Relaxed structures from a DFT study of BH3 adsorbed on Rh(111) precovered with 1.9 acac per nm²

They can include metastable forms and reference structures, such as a clean host or a free molecule. Learned potentials proposed many of the starting structures, and made any amorphous part.

A slab (BC15H24O6Rh100), relaxed in rev-vdW-DF2 with the first 50 atoms held:
146
Lattice="13.4753 0 0 -6.7377 11.67 0 0 0 25" pbc="T T F"
Rh 0 1.556 6
Rh 2.695 1.556 6
Rh 5.39 1.556 6
Rh 8.085 1.556 6
Rh 10.78 1.556 6
Rh -1.347 3.89 6
Rh 1.348 3.89 6
Rh 4.043 3.89 6
Rh 6.738 3.89 6
Rh 9.433 3.89 6
Rh -2.695 6.224 6
Rh 0 6.224 6
Rh 2.695 6.224 6
Rh 5.39 6.224 6
Rh 8.085 6.224 6
Rh -4.043 8.558 6
Rh -1.347 8.558 6
Rh 1.348 8.558 6
Rh 4.043 8.558 6
Rh 6.738 8.558 6
Rh -5.39 10.892 6
Rh -2.695 10.892 6
Rh 0 10.892 6
Rh 2.695 10.892 6
Rh 5.39 10.892 6
Rh 1.348 0.778 8.2
Rh 4.043 0.778 8.2
Rh 6.738 0.778 8.2
Rh 9.433 0.778 8.2
Rh 12.128 0.778 8.2
Rh 0 3.112 8.2
Rh 2.695 3.112 8.2
Rh 5.39 3.112 8.2
Rh 8.085 3.112 8.2
Rh 10.78 3.112 8.2
Rh -1.347 5.446 8.2
Rh 1.348 5.446 8.2
Rh 4.043 5.446 8.2
Rh 6.738 5.446 8.2
Rh 9.433 5.446 8.2
Rh -2.695 7.78 8.2
Rh 0 7.78 8.2
Rh 2.695 7.78 8.2
Rh 5.39 7.78 8.2
Rh 8.085 7.78 8.2
Rh -4.043 10.114 8.2
Rh -1.347 10.114 8.2
Rh 1.348 10.114 8.2
Rh 4.043 10.114 8.2
Rh 6.738 10.114 8.2
Rh -1.343 2.335 10.347
Rh 9.428 2.328 10.348
Rh -4.035 7.003 10.342
Rh 4.046 11.662 10.344
Rh -0.002 0.024 10.396
Rh 5.39 0.004 10.366
Rh 1.356 2.34 10.351
Rh 4.067 2.319 10.375
Rh 6.739 2.328 10.353
Rh -0.001 4.667 10.359
Rh 2.707 4.681 10.364
Rh 5.415 4.666 10.384
Rh 8.093 4.673 10.358
Rh 10.768 4.651 10.439
Rh -1.331 6.986 10.401
Rh 1.346 6.993 10.366
Rh 4.032 7.007 10.401
Rh 6.744 7.014 10.376
Rh -2.701 9.33 10.366
Rh -0.006 9.343 10.376
Rh 2.698 9.327 10.362
Rh 5.387 9.339 10.376
Rh 8.077 9.342 10.406
Rh -4.053 11.667 10.372
Rh 1.332 11.658 10.361
Rh 8.096 1.529 12.538
Rh 10.761 1.522 12.49
Rh 2.72 1.564 12.504
Rh 1.376 3.874 12.546
Rh 4.05 3.874 12.51
Rh 5.39 6.217 12.508
Rh -1.332 8.568 12.513
Rh 1.336 8.569 12.499
Rh -2.696 10.895 12.508
Rh 2.703 10.898 12.499
Rh -0.017 1.596 12.585
Rh -1.413 3.84 12.552
Rh 6.73 3.945 12.558
Rh 9.392 3.858 12.595
Rh -2.653 6.208 12.602
Rh 2.702 6.201 12.577
Rh 8.059 6.239 12.574
Rh -4.03 8.61 12.598
Rh 4.018 8.579 12.587
Rh 6.695 8.571 12.609
Rh -5.383 10.94 12.578
Rh 0.009 10.886 12.593
Rh 5.39 10.903 12.629
Rh 5.399 1.556 12.713
Rh 0.022 6.209 12.71
B -4.029 7.012 13.994
O -0.497 3.009 14.271
O 7.934 3.546 14.268
H -2.953 6.367 14.382
H 8.377 6.393 14.393
H -3.994 8.255 14.398
C 7.735 2.188 14.494
C 0.591 3.843 14.496
O -5.96 11.213 14.509
O 2.373 6.186 14.593
C 6.308 10.619 14.604
O -0.243 11.147 14.62
C 6.28 1.88 14.662
C 0.157 5.267 14.658
O 4.11 8.602 14.677
C 6.442 9.118 14.673
C 5.769 0.552 14.848
C 1.082 6.35 14.817
C 5.312 8.282 14.993
H 5.699 2.69 15.126
H -0.83 5.39 15.124
H 7.383 8.814 15.15
H 9.739 1.875 15.232
H 1.19 8.481 15.161
H -2.837 11.191 15.205
H 1.778 2.218 15.258
H 12.093 0.729 15.369
H 8.609 0.513 15.542
C 8.705 1.607 15.499
C 1.562 3.269 15.505
H 2.493 3.852 15.526
H 4.353 10.912 15.527
C 4.509 0.329 15.647
H 4.767 6.283 15.554
C 0.703 7.588 15.59
H -0.384 7.746 15.617
C 5.371 11.32 15.573
H 3.899 1.238 15.72
H 6.515 6.673 15.822
C 5.488 7.058 15.851
H 8.485 2.026 16.499
H 1.1 3.297 16.51
H 1.08 7.48 16.623
H 5.765 11.17 16.598
H 4.8 0.006 16.662
H 5.253 7.346 16.892

A slab (BC15H24O6Rh100), relaxed in rev-vdW-DF2 with the first 50 atoms held:
146
Lattice="13.4753 0 0 -6.7377 11.67 0 0 0 25" pbc="T T F"
Rh 0 1.556 6
Rh 2.695 1.556 6
Rh 5.39 1.556 6
Rh 8.085 1.556 6
Rh 10.78 1.556 6
Rh -1.347 3.89 6
Rh 1.348 3.89 6
Rh 4.043 3.89 6
Rh 6.738 3.89 6
Rh 9.433 3.89 6
Rh -2.695 6.224 6
Rh 0 6.224 6
Rh 2.695 6.224 6
Rh 5.39 6.224 6
Rh 8.085 6.224 6
Rh -4.043 8.558 6
Rh -1.347 8.558 6
Rh 1.348 8.558 6
Rh 4.043 8.558 6
Rh 6.738 8.558 6
Rh -5.39 10.892 6
Rh -2.695 10.892 6
Rh 0 10.892 6
Rh 2.695 10.892 6
Rh 5.39 10.892 6
Rh 1.348 0.778 8.2
Rh 4.043 0.778 8.2
Rh 6.738 0.778 8.2
Rh 9.433 0.778 8.2
Rh 12.128 0.778 8.2
Rh 0 3.112 8.2
Rh 2.695 3.112 8.2
Rh 5.39 3.112 8.2
Rh 8.085 3.112 8.2
Rh 10.78 3.112 8.2
Rh -1.347 5.446 8.2
Rh 1.348 5.446 8.2
Rh 4.043 5.446 8.2
Rh 6.738 5.446 8.2
Rh 9.433 5.446 8.2
Rh -2.695 7.78 8.2
Rh 0 7.78 8.2
Rh 2.695 7.78 8.2
Rh 5.39 7.78 8.2
Rh 8.085 7.78 8.2
Rh -4.043 10.114 8.2
Rh -1.347 10.114 8.2
Rh 1.348 10.114 8.2
Rh 4.043 10.114 8.2
Rh 6.738 10.114 8.2
Rh 1.352 2.334 10.341
Rh 2.696 4.668 10.349
Rh 4.044 7.007 10.346
Rh -2.694 9.331 10.342
Rh -4.045 11.663 10.348
Rh 5.387 0.015 10.379
Rh 8.087 0.001 10.365
Rh 10.805 0.022 10.443
Rh -1.331 2.327 10.387
Rh 4.035 2.306 10.4
Rh 6.731 2.336 10.373
Rh 9.44 2.329 10.352
Rh 8.08 4.647 10.418
Rh -2.692 4.668 10.355
Rh 0.002 4.692 10.371
Rh 5.393 4.658 10.353
Rh -1.344 6.995 10.368
Rh 1.36 6.984 10.425
Rh 6.732 6.995 10.41
Rh 9.443 6.98 10.382
Rh 0.009 9.332 10.361
Rh 2.698 9.349 10.364
Rh 5.393 9.349 10.373
Rh 8.068 9.316 10.357
Rh 6.736 11.663 10.357
Rh 0.017 1.608 12.533
Rh 8.068 1.567 12.497
Rh -1.331 3.912 12.544
Rh 1.342 3.915 12.497
Rh 4.013 3.891 12.534
Rh 8.088 6.213 12.517
Rh 5.383 6.284 12.54
Rh -4.032 8.564 12.507
Rh -1.387 8.572 12.499
Rh 4.046 8.582 12.494
Rh -5.364 10.869 12.536
Rh -2.698 10.875 12.502
Rh 2.654 1.561 12.58
Rh 5.351 1.55 12.587
Rh 10.774 1.587 12.596
Rh 9.386 3.864 12.551
Rh 0.01 6.231 12.599
Rh 2.728 6.24 12.595
Rh 1.348 8.554 12.608
Rh 6.77 8.56 12.584
Rh -0.037 10.904 12.597
Rh 2.706 10.923 12.624
Rh 6.7 3.894 12.716
Rh -2.698 6.228 12.706
Rh 5.411 10.898 12.7
B 1.313 10.126 14.047
O 1.175 1.218 14.271
O 10.342 3.032 14.279
O 4.163 5.93 14.26
H 1.338 8.892 14.434
H 0.231 10.739 14.418
H 2.374 10.786 14.413
C -2.081 3.908 14.509
C 4.34 4.569 14.489
C -5.725 11.527 14.49
O 5.528 1.843 14.612
C -2.571 5.315 14.649
O -0.393 6.351 14.615
O 6.605 8.777 14.626
C 5.789 4.239 14.662
C 6.303 11.165 14.666
C -1.691 6.437 14.825
C 6.272 2.902 14.854
C 5.872 9.819 14.915
H 12.434 0.274 15.147
H 6.38 5.041 15.128
H 9.91 5.407 15.108
H 8.107 1.83 15.234
H 2.32 4.282 15.192
H -1.722 8.565 15.197
H -3.704 11.268 15.212
H -0.705 2.432 15.309
H 4.083 8.707 15.375
H 3.42 2.906 15.524
C 3.346 4 15.478
H -4.796 9.88 15.54
C -4.729 10.975 15.489
C -1.1 3.425 15.554
H -0.259 4.126 15.639
C -2.147 7.638 15.617
H -3.242 7.722 15.642
C 7.51 2.647 15.672
H 8.144 3.537 15.761
C 4.674 9.543 15.782
H 4.036 10.426 15.91
H -1.619 3.373 16.53
H 3.552 4.421 16.48
H -4.951 11.395 16.488
H -1.767 7.537 16.649
H 7.191 2.321 16.677
H 5.046 9.224 16.771

A slab (BC15H24O6Rh100), relaxed in rev-vdW-DF2 with the first 50 atoms held:
146
Lattice="13.4753 0 0 -6.7377 11.67 0 0 0 25" pbc="T T F"
Rh 0 1.556 6
Rh 2.695 1.556 6
Rh 5.39 1.556 6
Rh 8.085 1.556 6
Rh 10.78 1.556 6
Rh -1.347 3.89 6
Rh 1.348 3.89 6
Rh 4.043 3.89 6
Rh 6.738 3.89 6
Rh 9.433 3.89 6
Rh -2.695 6.224 6
Rh 0 6.224 6
Rh 2.695 6.224 6
Rh 5.39 6.224 6
Rh 8.085 6.224 6
Rh -4.043 8.558 6
Rh -1.347 8.558 6
Rh 1.348 8.558 6
Rh 4.043 8.558 6
Rh 6.738 8.558 6
Rh -5.39 10.892 6
Rh -2.695 10.892 6
Rh 0 10.892 6
Rh 2.695 10.892 6
Rh 5.39 10.892 6
Rh 1.348 0.778 8.2
Rh 4.043 0.778 8.2
Rh 6.738 0.778 8.2
Rh 9.433 0.778 8.2
Rh 12.128 0.778 8.2
Rh 0 3.112 8.2
Rh 2.695 3.112 8.2
Rh 5.39 3.112 8.2
Rh 8.085 3.112 8.2
Rh 10.78 3.112 8.2
Rh -1.347 5.446 8.2
Rh 1.348 5.446 8.2
Rh 4.043 5.446 8.2
Rh 6.738 5.446 8.2
Rh 9.433 5.446 8.2
Rh -2.695 7.78 8.2
Rh 0 7.78 8.2
Rh 2.695 7.78 8.2
Rh 5.39 7.78 8.2
Rh 8.085 7.78 8.2
Rh -4.043 10.114 8.2
Rh -1.347 10.114 8.2
Rh 1.348 10.114 8.2
Rh 4.043 10.114 8.2
Rh 6.738 10.114 8.2
Rh 0.002 0.002 10.343
Rh 8.086 0.004 10.337
Rh 5.394 4.66 10.346
Rh -4.041 7.006 10.34
Rh -1.345 7.003 10.333
Rh 4.045 7.005 10.349
Rh 5.395 0.006 10.367
Rh 10.786 0.006 10.378
Rh -1.345 2.345 10.385
Rh 1.35 2.333 10.367
Rh 4.062 2.335 10.389
Rh 6.745 2.343 10.424
Rh 9.432 2.351 10.377
Rh -0.008 4.678 10.387
Rh 2.696 4.667 10.354
Rh 8.079 4.652 10.397
Rh 10.78 4.664 10.366
Rh 1.365 6.996 10.37
Rh 6.724 7 10.367
Rh -2.671 9.345 10.408
Rh 0.005 9.33 10.361
Rh 2.712 9.345 10.407
Rh 5.373 9.335 10.402
Rh 8.081 9.341 10.361
Rh -4.027 11.661 10.388
Rh 2.698 1.581 12.504
Rh 8.113 1.554 12.533
Rh 10.794 1.575 12.484
Rh 1.342 3.901 12.519
Rh 4.016 3.863 12.516
Rh -2.727 6.229 12.545
Rh 0.018 6.242 12.537
Rh 8.112 6.26 12.495
Rh 6.752 8.547 12.51
Rh -4.059 8.553 12.511
Rh 1.355 8.565 12.489
Rh -0.017 10.863 12.542
Rh 0.012 1.603 12.607
Rh 6.728 3.914 12.615
Rh 9.438 3.903 12.59
Rh 2.685 6.241 12.593
Rh 5.439 6.216 12.58
Rh -1.358 8.503 12.588
Rh 4.034 8.552 12.627
Rh -5.361 10.869 12.593
Rh -2.687 10.884 12.609
Rh 2.652 10.911 12.605
Rh 5.354 10.88 12.613
Rh 5.39 1.528 12.723
Rh -1.358 3.921 12.717
B -6.726 11.663 13.994
O 8.478 0.355 14.261
O -0.844 7.11 14.277
H 0.05 1.242 14.388
C 4.324 5.61 14.386
H -5.65 11.025 14.386
H 5.655 11.062 14.402
H 3.91 4.583 14.543
C -1.95 6.288 14.491
C 0.465 11.504 14.484
O 9.722 3.901 14.623
O 6.422 4.465 14.587
C 5.777 5.631 14.648
C 3.336 6.686 14.642
O 3.722 7.963 14.58
O -2.514 11.221 14.629
C 6.207 0.938 14.651
C -1.536 4.855 14.671
C 4.8 0.72 14.845
C 10.994 3.798 14.91
H 6.62 1.861 15.084
H -0.557 4.732 15.156
H -3.207 7.894 15.218
H 1.231 9.625 15.22
H 2.987 1.813 15.272
H 7.436 6.855 15.25
H 10.918 1.7 15.399
C -2.917 6.869 15.5
H 1.365 7.048 15.463
H 5.831 7.608 15.538
H -0.523 9.876 15.512
C 0.459 10.365 15.481
H 1.911 5.35 15.584
H 9.662 6.24 15.581
C 2.234 6.4 15.638
C 6.394 6.667 15.553
C 4.004 1.691 15.682
C 11.357 2.632 15.789
H 4.501 2.667 15.751
H -1.033 2.517 15.906
H -2.42 6.911 16.488
H 0.694 10.767 16.485
H 6.411 6.263 16.581
H 3.905 1.265 16.696
H 2.621 6.598 16.655
H 10.908 2.813 16.782

A slab (BC15H24O6Rh100), relaxed in rev-vdW-DF2 with the first 50 atoms held:
146
Lattice="13.4753 0 0 -6.7377 11.67 0 0 0 25" pbc="T T F"
Rh 0 1.556 6
Rh 2.695 1.556 6
Rh 5.39 1.556 6
Rh 8.085 1.556 6
Rh 10.78 1.556 6
Rh -1.347 3.89 6
Rh 1.348 3.89 6
Rh 4.043 3.89 6
Rh 6.738 3.89 6
Rh 9.433 3.89 6
Rh -2.695 6.224 6
Rh 0 6.224 6
Rh 2.695 6.224 6
Rh 5.39 6.224 6
Rh 8.085 6.224 6
Rh -4.043 8.558 6
Rh -1.347 8.558 6
Rh 1.348 8.558 6
Rh 4.043 8.558 6
Rh 6.738 8.558 6
Rh -5.39 10.892 6
Rh -2.695 10.892 6
Rh 0 10.892 6
Rh 2.695 10.892 6
Rh 5.39 10.892 6
Rh 1.348 0.778 8.2
Rh 4.043 0.778 8.2
Rh 6.738 0.778 8.2
Rh 9.433 0.778 8.2
Rh 12.128 0.778 8.2
Rh 0 3.112 8.2
Rh 2.695 3.112 8.2
Rh 5.39 3.112 8.2
Rh 8.085 3.112 8.2
Rh 10.78 3.112 8.2
Rh -1.347 5.446 8.2
Rh 1.348 5.446 8.2
Rh 4.043 5.446 8.2
Rh 6.738 5.446 8.2
Rh 9.433 5.446 8.2
Rh -2.695 7.78 8.2
Rh 0 7.78 8.2
Rh 2.695 7.78 8.2
Rh 5.39 7.78 8.2
Rh 8.085 7.78 8.2
Rh -4.043 10.114 8.2
Rh -1.347 10.114 8.2
Rh 1.348 10.114 8.2
Rh 4.043 10.114 8.2
Rh 6.738 10.114 8.2
Rh -1.346 2.336 10.34
Rh 4.049 2.334 10.348
Rh 5.391 4.676 10.347
Rh -4.037 6.997 10.343
Rh -4.044 11.666 10.348
Rh -0.003 0.027 10.404
Rh 8.08 0.006 10.36
Rh 1.355 2.342 10.352
Rh 6.737 2.329 10.353
Rh 9.41 2.326 10.375
Rh -2.686 4.661 10.396
Rh 0.011 4.667 10.358
Rh 2.723 4.672 10.406
Rh 8.068 4.666 10.394
Rh -1.326 6.991 10.397
Rh 1.348 6.992 10.362
Rh 4.03 7.007 10.398
Rh 6.741 7.013 10.384
Rh -2.698 9.324 10.366
Rh -0.001 9.345 10.375
Rh 2.701 9.329 10.362
Rh 5.394 9.339 10.387
Rh 8.079 9.331 10.393
Rh -1.332 11.659 10.365
Rh 4.049 11.666 10.356
Rh 2.697 1.54 12.503
Rh 5.367 1.529 12.549
Rh 10.743 1.544 12.494
Rh -1.409 3.84 12.542
Rh 6.727 3.938 12.549
Rh 9.413 3.868 12.509
Rh 5.391 6.235 12.502
Rh -1.341 8.567 12.513
Rh 1.329 8.57 12.497
Rh -5.366 10.93 12.522
Rh -2.703 10.897 12.522
Rh 2.686 10.896 12.484
Rh -0.012 1.592 12.593
Rh 1.377 3.869 12.553
Rh 4.068 3.868 12.59
Rh -2.656 6.2 12.594
Rh 2.693 6.213 12.578
Rh 8.067 6.216 12.601
Rh -4.032 8.608 12.606
Rh 4.019 8.581 12.582
Rh 6.724 8.589 12.637
Rh -0.019 10.886 12.595
Rh 5.365 10.922 12.569
Rh 8.069 1.552 12.688
Rh 0.009 6.21 12.7
B -4.01 7.004 14.002
O -0.49 2.996 14.261
O 5.556 3.531 14.29
H -2.938 6.365 14.388
H 8.392 6.374 14.399
H -3.977 8.244 14.409
C 5.786 2.179 14.504
C 0.576 3.861 14.494
C 7.247 1.889 14.648
C 0.109 5.274 14.645
O 2.311 6.232 14.581
O 0.309 11.154 14.609
O 4.143 8.601 14.682
O 5.61 11.035 14.667
C 7.778 0.565 14.811
C 1.013 6.377 14.793
C 6.539 8.823 14.805
C 5.287 8.083 14.926
C 6.541 10.26 15.048
H 7.829 2.705 15.101
H -0.88 5.38 15.108
H 1.076 8.514 15.142
H 3.81 1.728 15.249
H 2.888 11.161 15.159
H 1.802 2.293 15.298
H 4.511 6.097 15.276
H 7.39 8.308 15.261
C 4.858 1.554 15.523
C 1.535 3.332 15.536
H 6.298 6.241 15.515
C 9.063 0.346 15.57
H 5.04 0.473 15.591
H 9.707 1.236 15.564
H 2.445 3.944 15.579
C 5.328 6.743 15.621
C 0.613 7.607 15.568
H -0.477 7.741 15.599
H 0.938 0.241 15.819
H -4.894 10.353 15.759
C -5.869 10.825 15.95
H 5.043 2.017 16.511
H 1.041 3.348 16.527
H 8.807 0.095 16.616
H 0.995 7.504 16.6
H 5.158 6.939 16.698
H 7.331 10.61 16.998
